Relaxed surfaces of K3Tl3Bi2 (Cmcm)

Miller indices refer to the conventional cell with roughly a = 5.3 Å, b = 13.0 Å, c = 18.5 Å. A slab's termination, or an adsorbate's site, needn't be the most stable one. Unless it was free, the lattice is the bulk crystal's, which may come from another functional.

A (010) slab with OH added as an adsorbate (8 Bi, 1 H, 12 K, 1 O and 12 Tl atoms), relaxed in RPBE with the first 22 atoms held:
34
Lattice="5.4278 0 0 0 19.1042 0 0 0 26.897" pbc="T T F"
K 0 1.837 6.768
K 0 7.715 6.768
Tl 2.714 4.776 7.263
K 2.714 14.328 7.258
Tl 2.714 10.216 7.369
Tl 2.714 18.44 7.369
Bi 0 11.829 8.376
Bi 0 16.827 8.376
Bi 2.714 2.255 9.323
Bi 2.714 7.297 9.323
Tl 0 0.543 10.345
K 0 4.776 10.252
Tl 0 9.009 10.345
Tl 0 14.328 10.345
K 2.714 11.561 11.211
K 2.714 17.096 11.211
K 2.714 2.009 13.186
K 2.714 7.544 13.186
Tl 0 4.776 14.052
Tl 0 10.096 14.052
K 0 14.328 14.145
Tl 0 18.561 14.052
Bi 2.718 11.715 15.041
Bi 2.718 16.942 15.041
Bi 5.42 2.278 15.988
Bi 5.42 7.274 15.988
Tl 2.702 0.62 17.003
Tl 2.702 8.932 17.003
K 2.707 4.776 17.107
Tl 2.573 14.328 17.232
K 5.376 11.731 17.719
K 5.376 16.926 17.719
O 4.879 14.328 18.377
H 4.615 14.328 19.314

A (010) slab (8 Bi, 12 K and 12 Tl atoms), relaxed in RPBE with the first 22 atoms held:
32
Lattice="5.4278 0 0 0 19.1042 0 0 0 26.897" pbc="T T F"
K 0 1.837 6.768
K 0 7.715 6.768
Tl 2.714 4.776 7.263
K 2.714 14.328 7.258
Tl 2.714 10.216 7.369
Tl 2.714 18.44 7.369
Bi 0 11.829 8.376
Bi 0 16.827 8.376
Bi 2.714 2.255 9.323
Bi 2.714 7.297 9.323
Tl 0 0.543 10.345
K 0 4.776 10.252
Tl 0 9.009 10.345
Tl 0 14.328 10.345
K 2.714 11.561 11.211
K 2.714 17.096 11.211
K 2.714 2.009 13.186
K 2.714 7.544 13.186
Tl 0 4.776 14.052
Tl 0 10.096 14.052
K 0 14.328 14.145
Tl 0 18.561 14.052
Bi 2.713 11.798 15.072
Bi 2.713 16.859 15.072
Bi 0 2.266 16.023
Bi 0 7.286 16.023
Tl 2.714 0.658 17.021
Tl 2.714 8.895 17.021
K 2.713 4.776 17.132
Tl 2.705 14.328 17.125
K 5.426 11.369 17.625
K 5.426 17.288 17.625
